Relaxed structures from a DFT study of these cases:
- a Si dangling bond (backed by two Si and one O) with added F near the interface of HfO2/nitrided SiO2 on Si(001)
- a Si dangling bond (backed by two Si and one O) near the interface of HfO2/nitrided SiO2 on Si(001)

They can include metastable forms and reference structures, such as a clean host or a free molecule. Learned potentials proposed many of the starting structures, and made any amorphous part.

A periodic cell (FH4Hf33N8O122Si124, charge -1), relaxed in r2SCAN:
292
Lattice="10.8885 0 0 0 10.8885 0 0.129 1.8907 38.3862" pbc="T T T"
O 2.259 8.234 0.036
Si 1.69 2.238 0.245
Si 6.532 1.262 0.289
Si 9.98 4.988 0.343
Si 7.03 7.476 0.304
Si 9.165 9.769 0.316
Si 4.728 10.56 0.409
Si 3.861 4.449 0.487
Si 1.235 7.164 0.812
Si 2.829 0.571 1.504
Si 5.555 3.161 1.49
Si 0.076 3.268 1.627
Si 8.247 5.962 1.617
Si 5.496 8.686 1.633
Si 8.139 0.417 1.761
Si 10.778 8.752 1.758
Si 2.749 5.864 1.973
Si 6.874 4.55 2.92
Si 1.425 10.116 2.929
Si 4.136 1.897 2.974
Si 9.578 1.871 2.959
Si 9.473 7.332 3.107
Si 4.16 7.354 3.071
Si 6.817 9.942 3.132
Si 1.348 4.502 3.201
Si 8.211 3.218 4.339
Si 0.078 0.546 4.351
Si 5.443 0.498 4.367
Si 5.541 5.939 4.354
Si 10.874 5.958 4.428
Si 2.737 8.723 4.354
Si 2.799 3.186 4.455
Si 8.167 8.646 4.512
Si 6.837 1.85 5.699
Si 4.161 4.603 5.739
Si 1.388 7.335 5.721
Si 9.593 10.054 5.735
Si 1.411 1.846 5.805
Si 9.538 4.573 5.763
Si 6.831 7.271 5.836
Si 4.089 10.057 5.755
Si 8.205 0.512 7.077
Si 0.029 3.231 7.134
Si 5.525 3.212 7.097
Si 2.768 5.991 7.08
Si 0.033 8.679 7.101
Si 5.458 8.705 7.121
Si 2.751 0.481 7.172
Si 8.237 5.932 7.161
Si 9.544 1.843 8.473
Si 4.121 1.87 8.495
Si 1.404 4.608 8.471
Si 6.906 4.559 8.481
Si 9.6 7.313 8.506
Si 4.098 7.377 8.473
Si 1.358 10.014 8.494
Si 6.862 10.048 8.475
F 4.236 4.702 8.662
Si 5.345 5.802 9.741
Si 5.489 0.519 9.85
Si 8.227 3.225 9.843
Si 2.698 8.647 9.834
Si 8.17 8.624 9.841
Si 10.88 11.364 9.835
Si 2.751 3.251 9.879
Si 0.088 5.951 9.881
Si 6.788 7.181 11.116
Si 4.071 9.999 11.122
Si 1.337 1.878 11.159
Si 6.81 1.957 11.226
Si 9.596 4.567 11.2
Si 9.553 9.967 11.19
Si 1.474 7.26 11.317
Si 4.065 4.609 11.364
Si 5.375 8.54 12.414
Si 2.708 11.385 12.434
Si 8.195 11.416 12.447
Si 8.245 5.931 12.537
Si 10.921 3.227 12.603
Si 0.055 8.618 12.592
Si 5.455 3.31 12.703
Si 2.815 5.942 12.849
Si 6.69 10.051 13.548
Si 3.979 1.86 13.846
Si 9.528 1.796 13.893
Si 1.424 10.026 13.864
Si 9.623 7.247 13.986
Si 1.348 4.554 14.123
Si 6.889 4.701 14.054
Si 4.301 7.314 14.193
Si 7.823 8.486 14.738
Si 5.177 11.129 14.957
Si 8.367 3.333 15.22
Si 3.009 8.974 15.232
Si 0.201 11.505 15.201
Si 2.407 2.823 15.315
Si 6.483 6.699 15.36
Si 10.578 5.586 15.496
O 9.504 4.388 15.674
O 4.124 10.097 15.664
O 1.266 1.717 15.806
H 7.99 9.131 16.052
O 5.971 0.928 16.171
O 10.356 10.698 16.431
H 3.082 3.309 16.541
O 7.814 2.72 16.636
O 2.258 8.535 16.628
O 7.263 6.712 16.923
O 10.802 5.891 17.114
Si 6.992 1.478 17.249
O 7.999 11.164 17.637
Si 9.41 10.372 17.682
O 4.463 7.809 17.838
O 9.253 8.737 17.845
O 2.309 6.242 17.875
Si 2.832 7.768 17.936
Si 7.978 7.722 18.02
Si 0.868 5.684 18.402
O 6.043 2.005 18.454
O 6.823 8.751 18.495
O 1.383 4.155 18.82
O 4.199 3.96 18.895
O 10.118 11.002 19.012
Si 5.423 8.23 19.073
Si 5.632 3.299 19.299
O 8.295 6.731 19.33
N 2.403 8.326 19.459
N 6.883 4.342 19.588
Si 2.773 4.212 19.678
O 0.262 6.406 19.743
O 2.715 11.074 19.837
O 5.715 6.891 19.961
O 4.823 9.427 19.967
Si 7.015 5.931 20.075
Si 3.221 9.579 20.228
O 8.396 1.921 20.297
Si 9.583 11.76 20.32
O 2.758 5.49 20.643
O 2.839 2.865 20.688
O 0.079 1.699 20.902
O 5.486 2.689 20.923
O 9.781 4.24 21.09
Hf 1.793 7.301 21.202
Hf 7.731 3.538 21.436
O 9.375 10.62 21.439
Hf 9.739 6.349 21.467
O 10.767 8.285 21.582
Hf 1.935 11.553 21.568
Si 4.086 2.758 21.744
N 7.577 5.702 21.68
Si 10.598 3.045 21.864
N 2.686 9.45 21.865
O 8.326 8.226 21.96
Si 9.576 9.217 22.172
O 0.624 5.914 22.321
O 3.612 1.392 22.496
O 1.069 3.343 22.619
O 9.329 2.517 22.731
O 4.079 3.978 22.807
O 2.988 6.77 22.866
O 5.484 8.179 23.044
Hf 7.123 7.146 23.244
O 7 3.409 23.388
Hf 2.151 4.966 23.386
O 1.356 11.322 23.494
O 9.21 6.362 23.662
Hf 3.652 8.55 23.662
O 9.696 9.593 23.752
O 1.446 8.378 24.3
Hf 8.36 2.313 24.537
Hf 5.348 4.136 24.547
Hf 3.066 1.28 24.582
O 4.937 2.121 24.625
O 6.381 5.889 24.761
O 7.1 11.579 24.752
Hf 0.561 10.004 24.936
O 2.047 3.022 25.048
O 1.087 5.651 24.972
O 3.591 10.285 25.03
O 3.607 4.933 25.134
O 7.501 8.303 25.059
O 9.816 11.843 25.068
O 9.908 3.666 25.172
Hf 9.942 5.656 25.331
Hf 8.309 10.104 25.338
O 3.745 7.663 25.506
Hf 0.327 2.3 25.957
Hf 1.945 7.239 25.99
O 1.493 11.507 26.003
O 9.946 9.498 26.29
O 7.714 2.591 26.434
Hf 5.774 1.422 26.468
Hf 6.923 6.863 26.535
O 5.331 3.604 26.612
O 8.495 5.738 26.63
O 3.654 1.623 26.698
O 1.428 9.076 26.749
Hf 3.215 3.795 26.834
O 10.871 6.706 27.036
Hf 3.062 10.402 27.186
O 5.588 8.198 27.324
O 7.698 10.899 27.266
O 5.095 10.64 27.548
O 10.226 1.812 27.621
O 1.395 3.252 27.585
O 2.621 5.943 27.629
O 5.85 5.773 27.916
O 8.102 8.218 27.999
Hf 10.091 8.498 27.985
Hf 8.288 1.821 28.262
O 6.209 1.959 28.419
Hf 6.571 9.559 28.526
Hf 4.39 7.182 28.604
O 3.085 8.798 28.623
O 1.92 11.239 28.656
O 3.877 3.822 28.833
Hf 5.93 3.923 28.798
Hf 0.895 5.741 28.852
Hf 0.724 1.981 29.191
O 7.92 3.607 29.322
O 0.56 7.68 29.349
O 10.312 10.033 29.257
O 10.7 4.09 29.51
O 5.607 8.324 29.827
Hf 1.528 9.605 29.923
O 9.527 1.71 29.973
O 4.628 6.063 30.315
O 7.364 10.497 30.26
O 2.049 5.676 30.356
O 1.987 2.884 30.595
Hf 3.417 4.384 30.791
O 5.519 3.594 30.879
Hf 9.297 3.699 30.893
O 0.847 11.615 30.928
O 8.805 5.597 31.107
O 3.025 9.817 31.139
Hf 9.726 10.924 31.204
O 0.185 9.286 31.638
Hf 5.463 7.477 31.718
Si 6.696 10.674 31.838
N 5.547 11.966 32.05
Si 6.04 2.677 32.143
O 7.724 2.778 32.294
O 0.139 4.122 32.328
Hf 1.182 2.274 32.394
N 5.712 9.391 32.368
Si 8.464 6.4 32.474
O 9.109 7.908 32.493
N 10.114 1.73 32.589
O 6.887 6.494 32.614
O 0.541 6.684 32.584
Hf 3.993 10.478 32.637
N 8.164 10.985 32.645
Si 10.706 8.139 32.707
O 3.079 3.872 32.804
O 3.983 6.955 32.879
Si 8.585 12.488 33.284
Si 10.877 5.364 33.359
O 5.571 3.458 33.487
O 2.603 12.056 33.476
O 9.278 5.591 33.642
O 2.898 9.484 33.958
Si 4.136 3.89 34.068
O 0.295 8.652 34.157
Si 3.959 6.814 34.484
O 1.046 2.536 34.823
O 0.71 5.062 34.776
Si 1.8 8.639 34.768
O 8.274 1.891 34.861
O 4.24 5.272 34.857
Si 2.496 1.761 35.005
O 2.468 7.182 35.003
O 3.677 2.82 35.198
O 5.132 7.708 35.187
Si 0.439 3.795 35.752
O 9.739 3.707 35.948
O 1.585 9.295 36.212
Si 8.68 2.529 36.319
O 2.507 11.682 36.25
O 4.237 9.714 36.587
Si 5.134 8.36 36.671
Si 2.728 10.206 36.87
O 7.393 3.106 37.137
O 1.224 3.724 37.138
O 9.565 12.401 37.243
O 6.58 8.753 37.265
H 9.613 6.365 37.423
H 4.63 12.101 37.376
O 4.452 7.268 37.623
O 2.921 5.272 38.245
O 8.254 10.489 38.231
O 0.387 8.005 38.373

A periodic cell (FH4Hf33N8O122Si124, net moment 1 μB), relaxed in r2SCAN:
292
Lattice="10.8885 0 0 0 10.8885 0 0.129 1.8907 38.3862" pbc="T T T"
O 2.213 8.262 0.025
Si 1.639 2.265 0.229
Si 6.498 1.285 0.264
Si 9.924 5.008 0.324
Si 6.983 7.498 0.297
Si 9.121 9.794 0.307
Si 4.684 10.593 0.386
Si 3.817 4.48 0.473
Si 1.184 7.189 0.776
Si 2.782 0.598 1.483
Si 5.514 3.188 1.46
Si 0.022 3.292 1.615
Si 8.195 5.982 1.607
Si 5.442 8.719 1.614
Si 10.728 8.769 1.738
Si 8.09 0.442 1.752
Si 2.686 5.889 1.954
Si 4.083 1.943 2.938
Si 9.521 1.897 2.948
Si 6.823 4.567 2.904
Si 1.368 10.141 2.898
Si 4.099 7.383 3.04
Si 9.41 7.361 3.087
Si 6.757 9.975 3.118
Si 1.282 4.533 3.188
Si 0.019 0.564 4.325
Si 5.391 0.562 4.328
Si 8.157 3.244 4.336
Si 5.482 5.967 4.315
Si 2.679 8.752 4.32
Si 2.737 3.209 4.432
Si 10.785 5.974 4.41
Si 8.102 8.669 4.496
Si 6.783 1.883 5.703
Si 4.113 4.63 5.707
Si 1.294 7.372 5.668
Si 4.012 10.138 5.683
Si 9.529 10.077 5.71
Si 1.345 1.874 5.773
Si 9.463 4.599 5.777
Si 6.754 7.284 5.807
Si 2.644 5.961 6.987
Si 5.392 8.792 7.014
Si 2.683 0.522 7.14
Si 8.149 0.52 7.076
Si 5.431 3.234 7.09
Si 10.869 3.246 7.124
Si 10.846 8.696 7.08
Si 8.131 5.948 7.175
Si 3.743 7.627 8.17
Si 9.509 1.846 8.471
Si 4.081 1.882 8.472
Si 6.857 4.478 8.491
Si 1.374 4.614 8.467
Si 9.545 7.302 8.481
Si 6.8 10.043 8.47
Si 1.273 10.064 8.455
F 4.84 6.728 9.188
Si 5.454 0.534 9.832
Si 10.844 0.501 9.846
Si 2.743 3.25 9.843
Si 8.157 8.626 9.827
Si 2.564 8.712 9.838
Si 8.205 3.18 9.881
Si 0.034 5.95 9.855
Si 5.744 5.593 10.191
Si 4.071 9.984 11.084
Si 1.351 1.873 11.163
Si 9.586 4.558 11.207
Si 9.542 9.956 11.203
Si 6.788 1.902 11.258
Si 1.4 7.237 11.292
Si 6.941 7.232 11.317
Si 4.053 4.516 11.373
Si 5.308 8.503 12.427
Si 2.722 11.355 12.434
Si 8.173 11.359 12.477
Si 10.922 3.21 12.593
Si 10.914 8.598 12.623
Si 8.318 5.878 12.671
Si 5.475 3.256 12.752
Si 2.796 5.96 12.774
Si 6.685 9.966 13.571
Si 3.995 1.807 13.875
Si 9.53 1.769 13.874
Si 1.436 9.996 13.868
Si 1.358 4.549 14.082
Si 6.859 4.702 14.114
Si 4.314 7.194 14.148
Si 9.625 7.253 14.089
Si 7.745 8.396 14.844
Si 5.198 11.067 14.983
Si 8.368 3.305 15.207
Si 3.031 8.876 15.192
Si 0.211 11.492 15.192
Si 2.416 2.823 15.297
Si 10.603 5.554 15.519
O 9.537 4.342 15.627
Si 6.476 6.59 15.616
O 4.139 10.009 15.621
O 1.263 1.727 15.77
H 7.997 9.15 16.086
O 5.988 0.844 16.209
O 10.37 10.695 16.417
H 3.083 3.326 16.52
O 7.837 2.659 16.607
O 2.297 8.458 16.596
O 7.61 6.64 16.999
O 10.859 5.816 17.122
Si 7.017 1.437 17.27
Si 9.47 10.388 17.715
O 8.035 11.138 17.667
O 4.521 7.795 17.83
O 2.366 6.208 17.875
Si 2.889 7.734 17.931
O 9.364 8.76 17.924
Si 8.137 7.698 18.122
Si 0.93 5.651 18.42
O 6.083 2.007 18.458
O 6.907 8.69 18.489
O 1.443 4.123 18.83
O 4.255 3.954 18.904
O 10.199 11.077 18.994
Si 5.491 8.209 19.065
Si 5.692 3.305 19.314
N 2.454 8.316 19.439
O 8.399 6.748 19.476
N 6.949 4.343 19.595
Si 2.831 4.197 19.693
O 0.321 6.392 19.738
O 2.775 11.067 19.82
O 4.882 9.415 19.941
O 5.769 6.875 19.96
Si 7.065 5.92 20.124
Si 3.276 9.569 20.207
O 8.439 1.927 20.305
Si 9.635 11.777 20.327
O 2.806 5.482 20.646
O 2.895 2.852 20.699
O 0.124 1.699 20.931
O 5.542 2.693 20.936
O 9.816 4.239 21.116
Hf 1.83 7.297 21.196
O 9.401 10.597 21.393
Hf 7.771 3.525 21.468
Hf 9.763 6.346 21.491
O 10.794 8.279 21.574
Hf 1.994 11.537 21.56
N 7.589 5.678 21.733
Si 4.139 2.749 21.758
N 2.732 9.443 21.843
Si 10.638 3.045 21.89
O 8.353 8.219 21.981
Si 9.604 9.214 22.164
O 0.668 5.921 22.318
O 3.664 1.378 22.501
O 1.109 3.351 22.636
O 9.363 2.511 22.749
O 4.118 3.973 22.815
O 3.027 6.774 22.859
O 5.518 8.185 23.05
Hf 7.149 7.147 23.27
O 7.031 3.394 23.413
Hf 2.189 4.974 23.389
O 1.396 11.317 23.483
O 9.253 6.361 23.671
Hf 3.685 8.555 23.661
O 9.725 9.614 23.738
O 1.475 8.383 24.29
Hf 3.089 1.282 24.584
O 4.96 2.122 24.637
Hf 8.389 2.312 24.561
Hf 5.376 4.135 24.558
O 6.411 5.885 24.78
O 7.124 11.577 24.76
Hf 0.589 10.008 24.928
O 1.117 5.652 24.973
O 3.616 10.288 25.031
O 2.067 3.019 25.067
O 3.633 4.928 25.139
O 7.536 8.295 25.074
O 9.845 11.84 25.081
O 9.935 3.664 25.191
Hf 9.974 5.655 25.344
Hf 8.338 10.101 25.331
O 3.772 7.662 25.498
Hf 0.349 2.298 25.98
Hf 1.97 7.247 25.981
O 1.515 11.508 26.002
O 9.973 9.49 26.28
Hf 5.799 1.416 26.471
O 7.739 2.57 26.459
O 5.351 3.599 26.626
O 8.527 5.73 26.646
Hf 6.955 6.854 26.554
O 3.674 1.622 26.705
O 1.459 9.083 26.74
Hf 3.229 3.784 26.832
O 10.899 6.723 27.034
Hf 3.081 10.407 27.187
O 5.607 8.19 27.318
O 7.728 10.883 27.268
O 5.116 10.633 27.537
O 10.237 1.804 27.644
O 1.413 3.244 27.6
O 2.65 5.955 27.63
O 5.867 5.769 27.926
O 8.123 8.211 28.009
Hf 10.105 8.513 27.987
Hf 8.304 1.785 28.285
O 6.226 1.942 28.431
Hf 6.585 9.553 28.518
Hf 4.402 7.183 28.595
O 3.104 8.807 28.627
O 1.936 11.247 28.662
O 3.88 3.812 28.842
Hf 5.928 3.91 28.785
Hf 0.925 5.771 28.845
Hf 0.741 1.977 29.203
O 7.928 3.624 29.279
O 0.581 7.702 29.348
O 10.325 10.054 29.257
O 10.688 4.159 29.476
O 5.623 8.324 29.822
Hf 1.543 9.608 29.922
O 9.553 1.749 30.026
O 7.359 10.523 30.239
O 4.619 6.072 30.316
O 2.055 5.68 30.37
O 1.958 2.909 30.606
Hf 9.262 3.793 30.806
Hf 3.421 4.386 30.792
O 5.556 3.612 30.883
O 0.871 11.609 30.938
O 8.764 5.671 31.092
O 3.029 9.802 31.155
Hf 9.747 10.921 31.232
O 0.189 9.269 31.631
Hf 5.445 7.49 31.707
Si 6.689 10.686 31.816
N 5.552 11.984 32.044
Si 6.078 2.687 32.141
O 7.776 2.77 32.291
O 10.947 4.076 32.331
Hf 1.162 2.247 32.405
N 5.706 9.405 32.355
Si 8.43 6.436 32.485
O 9.096 7.932 32.526
O 6.857 6.522 32.639
O 0.502 6.657 32.557
Hf 3.999 10.493 32.635
N 8.148 10.973 32.634
Si 10.702 8.128 32.7
N 10.176 12.468 32.724
O 3.107 3.883 32.809
O 3.966 6.969 32.878
Si 10.827 5.345 33.335
Si 8.598 12.453 33.297
O 5.608 3.461 33.494
O 2.618 12.068 33.485
O 9.237 5.593 33.635
O 2.918 9.498 33.984
Si 4.169 3.895 34.063
O 0.314 8.629 34.147
Si 3.96 6.814 34.476
O 1.062 2.558 34.834
O 0.673 5.072 34.756
Si 1.811 8.635 34.76
O 8.229 1.877 34.868
O 4.268 5.279 34.858
Si 2.511 1.783 35.002
O 2.475 7.178 35.018
O 3.702 2.831 35.205
O 5.121 7.723 35.19
Si 0.415 3.806 35.728
O 9.715 3.706 35.929
O 1.579 9.288 36.211
Si 8.649 2.538 36.297
O 2.492 11.705 36.255
O 4.226 9.746 36.613
Si 5.106 8.382 36.66
Si 2.705 10.225 36.854
O 7.369 3.129 37.133
O 1.172 3.76 37.138
O 9.529 12.423 37.25
O 6.553 8.76 37.27
H 9.546 6.377 37.414
H 4.589 12.136 37.356
O 4.412 7.306 37.63
O 8.205 10.515 38.244
O 2.874 5.299 38.252
O 0.326 8.026 38.359

A periodic cell (FH4Hf33N8O122Si124, charge +1), relaxed in r2SCAN:
292
Lattice="10.8885 0 0 0 10.8885 0 0.129 1.8907 38.3862" pbc="T T T"
O 2.22 8.235 0.04
Si 1.66 2.211 0.227
Si 6.513 1.245 0.268
Si 9.934 4.968 0.319
Si 7.006 7.46 0.298
Si 9.145 9.764 0.313
Si 4.713 10.536 0.365
Si 3.843 4.428 0.49
Si 1.202 7.152 0.786
Si 2.802 0.515 1.452
Si 5.529 3.129 1.488
Si 0.03 3.243 1.599
Si 8.208 5.939 1.612
Si 5.476 8.684 1.626
Si 8.105 0.406 1.76
Si 10.75 8.731 1.756
Si 2.712 5.852 1.959
Si 4.111 1.817 2.921
Si 6.836 4.535 2.918
Si 1.407 10.092 2.915
Si 9.541 1.86 2.953
Si 4.13 7.345 3.046
Si 9.429 7.318 3.091
Si 6.791 9.938 3.137
Si 1.298 4.479 3.164
Si 0.042 0.518 4.326
Si 2.726 3.073 4.345
Si 8.177 3.216 4.337
Si 5.496 5.939 4.345
Si 2.739 8.718 4.349
Si 5.42 0.49 4.384
Si 10.813 5.926 4.404
Si 8.134 8.633 4.51
Si 4.097 4.47 5.587
Si 6.807 1.873 5.718
Si 1.316 7.355 5.664
Si 9.566 10.046 5.726
Si 1.364 1.815 5.784
Si 9.485 4.569 5.779
Si 6.796 7.267 5.844
Si 4.071 10.054 5.785
Si 2.472 5.659 6.766
Si 8.215 0.546 7.071
Si 5.452 3.246 7.095
Si 10.866 3.196 7.111
Si 10.9 8.683 7.109
Si 2.735 0.506 7.168
Si 8.187 5.944 7.181
Si 5.536 8.79 7.151
F 3.715 6.433 7.726
Si 4.113 1.9 8.493
Si 9.513 1.871 8.484
Si 1.327 4.554 8.47
Si 6.787 4.616 8.495
Si 9.585 7.318 8.51
Si 1.36 10.029 8.481
Si 6.913 10.123 8.502
Si 4.417 7.623 8.819
Si 10.905 0.527 9.828
Si 2.779 3.3 9.85
Si 8.18 3.278 9.833
Si 5.506 0.572 9.859
Si 0.091 5.982 9.884
Si 2.675 8.693 9.892
Si 8.233 8.696 9.856
Si 5.58 5.978 10.002
Si 4.105 10.047 11.14
Si 1.369 1.931 11.156
Si 6.824 1.993 11.243
Si 9.6 4.593 11.195
Si 9.609 10.027 11.217
Si 4.092 4.676 11.303
Si 1.476 7.275 11.347
Si 6.963 7.317 11.295
Si 2.734 11.438 12.437
Si 5.396 8.607 12.469
Si 8.23 11.465 12.454
Si 0.051 3.263 12.603
Si 8.343 5.948 12.634
Si 0.09 8.665 12.623
Si 5.465 3.363 12.678
Si 2.848 5.982 12.848
Si 6.732 10.118 13.567
Si 3.991 1.923 13.836
Si 9.557 1.832 13.906
Si 1.471 10.078 13.876
Si 1.371 4.595 14.12
Si 6.893 4.726 14.071
Si 9.679 7.318 14.052
Si 4.328 7.356 14.223
Si 7.841 8.534 14.756
Si 5.223 11.218 14.955
Si 8.383 3.356 15.242
Si 0.223 11.534 15.22
Si 2.424 2.868 15.327
Si 3.058 9.045 15.264
Si 6.51 6.732 15.372
Si 10.615 5.634 15.524
O 9.515 4.454 15.563
O 4.192 10.164 15.656
O 1.286 1.757 15.8
O 6.029 1.106 16.095
H 7.966 9.183 16.064
O 10.374 10.704 16.414
H 3.113 3.359 16.539
O 2.291 8.622 16.634
O 7.911 2.765 16.684
O 7.291 6.73 16.893
O 10.785 5.87 17.133
Si 7.037 1.526 17.26
O 7.998 11.156 17.558
Si 9.417 10.382 17.676
O 2.28 6.297 17.795
O 4.47 7.821 17.82
O 9.256 8.746 17.81
Si 2.837 7.801 17.943
Si 7.99 7.73 18.037
Si 0.89 5.701 18.417
O 6.073 2.005 18.455
O 6.822 8.756 18.469
O 1.431 4.173 18.777
O 4.225 3.944 18.857
O 10.109 11.029 18.988
Si 5.428 8.23 19.072
Si 5.652 3.3 19.311
O 8.302 6.73 19.311
N 2.408 8.342 19.457
N 6.906 4.339 19.581
Si 2.812 4.225 19.656
O 0.279 6.409 19.746
O 2.73 11.082 19.848
O 5.732 6.887 19.938
O 4.833 9.428 19.961
Si 7.031 5.924 20.08
Si 3.231 9.586 20.238
O 8.398 1.912 20.291
Si 9.593 11.762 20.329
O 2.811 5.546 20.552
O 2.853 2.905 20.684
O 0.089 1.694 20.902
O 5.488 2.694 20.921
O 9.796 4.233 21.105
Hf 1.819 7.286 21.216
O 9.404 10.593 21.414
Hf 7.751 3.536 21.453
Hf 9.758 6.337 21.524
O 10.786 8.264 21.604
Hf 1.938 11.536 21.59
Si 4.088 2.769 21.747
N 7.587 5.697 21.682
Si 10.612 3.035 21.878
N 2.699 9.44 21.87
O 8.343 8.211 21.965
Si 9.592 9.204 22.18
O 0.662 5.886 22.319
O 3.607 1.402 22.494
O 1.083 3.322 22.633
O 9.333 2.5 22.728
O 4.089 3.984 22.813
O 3 6.745 22.873
O 5.486 8.168 23.04
Hf 7.121 7.148 23.258
O 7.011 3.405 23.391
Hf 2.16 4.94 23.435
O 1.362 11.307 23.504
O 9.237 6.343 23.66
Hf 3.657 8.534 23.681
O 9.703 9.594 23.754
O 1.456 8.367 24.31
Hf 8.365 2.3 24.545
Hf 3.077 1.271 24.592
O 4.945 2.114 24.628
Hf 5.358 4.128 24.56
O 6.392 5.883 24.764
O 7.105 11.57 24.756
Hf 0.567 9.992 24.949
O 2.055 3.02 25.048
O 1.089 5.643 24.995
O 3.6 10.274 25.035
O 3.617 4.926 25.149
O 7.509 8.292 25.058
O 9.821 11.833 25.075
O 9.915 3.657 25.175
Hf 8.313 10.097 25.345
Hf 9.944 5.644 25.351
O 3.751 7.648 25.516
Hf 0.334 2.29 25.962
Hf 1.948 7.234 26.01
O 1.501 11.5 26.009
O 9.949 9.482 26.293
O 7.717 2.586 26.436
Hf 5.779 1.413 26.476
Hf 6.923 6.857 26.547
O 5.336 3.594 26.623
O 8.493 5.727 26.641
O 3.659 1.614 26.702
Hf 3.22 3.785 26.847
O 1.432 9.07 26.759
O 10.871 6.697 27.049
Hf 3.068 10.394 27.197
O 5.588 8.192 27.331
O 7.701 10.892 27.273
O 10.228 1.801 27.622
O 1.399 3.235 27.589
O 2.622 5.935 27.642
O 5.098 10.634 27.56
O 5.847 5.764 27.92
O 8.099 8.209 28.001
Hf 10.087 8.489 27.993
Hf 8.291 1.816 28.262
O 6.214 1.952 28.427
Hf 6.572 9.551 28.534
Hf 4.392 7.173 28.612
O 3.088 8.789 28.633
O 1.925 11.227 28.666
O 3.876 3.81 28.842
Hf 5.929 3.916 28.807
Hf 0.898 5.736 28.864
Hf 0.724 1.965 29.188
O 7.92 3.607 29.325
O 10.312 10.026 29.259
O 0.559 7.675 29.359
O 10.697 4.088 29.512
O 5.612 8.31 29.836
Hf 1.525 9.589 29.927
O 9.525 1.703 29.977
O 4.634 6.044 30.321
O 7.373 10.475 30.276
O 2.051 5.668 30.37
O 1.981 2.873 30.593
Hf 3.414 4.37 30.796
O 5.514 3.577 30.893
Hf 9.292 3.698 30.884
O 0.843 11.6 30.933
O 8.801 5.593 31.124
O 3.007 9.773 31.172
Hf 9.716 10.911 31.203
O 0.164 9.273 31.641
Hf 5.467 7.454 31.718
Si 6.695 10.65 31.848
Si 6.032 2.652 32.149
N 5.541 11.94 32.055
O 7.716 2.761 32.303
O 0.139 4.107 32.33
Hf 1.175 2.253 32.381
N 5.71 9.367 32.382
Si 8.456 6.385 32.496
O 9.098 7.893 32.53
N 10.112 1.713 32.6
O 6.878 6.473 32.641
O 0.536 6.677 32.596
Hf 3.996 10.455 32.642
Si 10.696 8.131 32.714
N 8.16 10.965 32.659
O 3.069 3.849 32.814
O 3.978 6.94 32.881
Si 8.579 12.473 33.278
Si 10.873 5.349 33.353
O 5.56 3.416 33.506
O 2.592 12.035 33.481
O 9.278 5.569 33.658
O 2.925 9.486 34.022
Si 4.126 3.863 34.073
O 0.306 8.652 34.16
Si 3.95 6.785 34.477
O 1.023 2.501 34.845
O 0.707 5.042 34.777
Si 1.804 8.618 34.771
O 8.265 1.879 34.866
O 4.237 5.247 34.865
Si 2.481 1.738 35.002
O 2.464 7.156 35.01
O 3.652 2.806 35.217
O 5.117 7.681 35.203
Si 0.426 3.775 35.736
O 9.729 3.705 35.974
O 1.579 9.239 36.24
Si 8.669 2.523 36.304
O 2.498 11.657 36.257
O 4.229 9.69 36.648
Si 5.121 8.336 36.671
Si 2.709 10.182 36.864
O 7.383 3.1 37.143
O 1.2 3.71 37.14
O 6.57 8.733 37.273
H 4.652 12.055 37.335
O 9.54 12.396 37.258
H 9.551 6.359 37.404
O 4.468 7.244 37.657
O 2.895 5.251 38.276
O 8.241 10.471 38.262
O 0.342 7.984 38.382
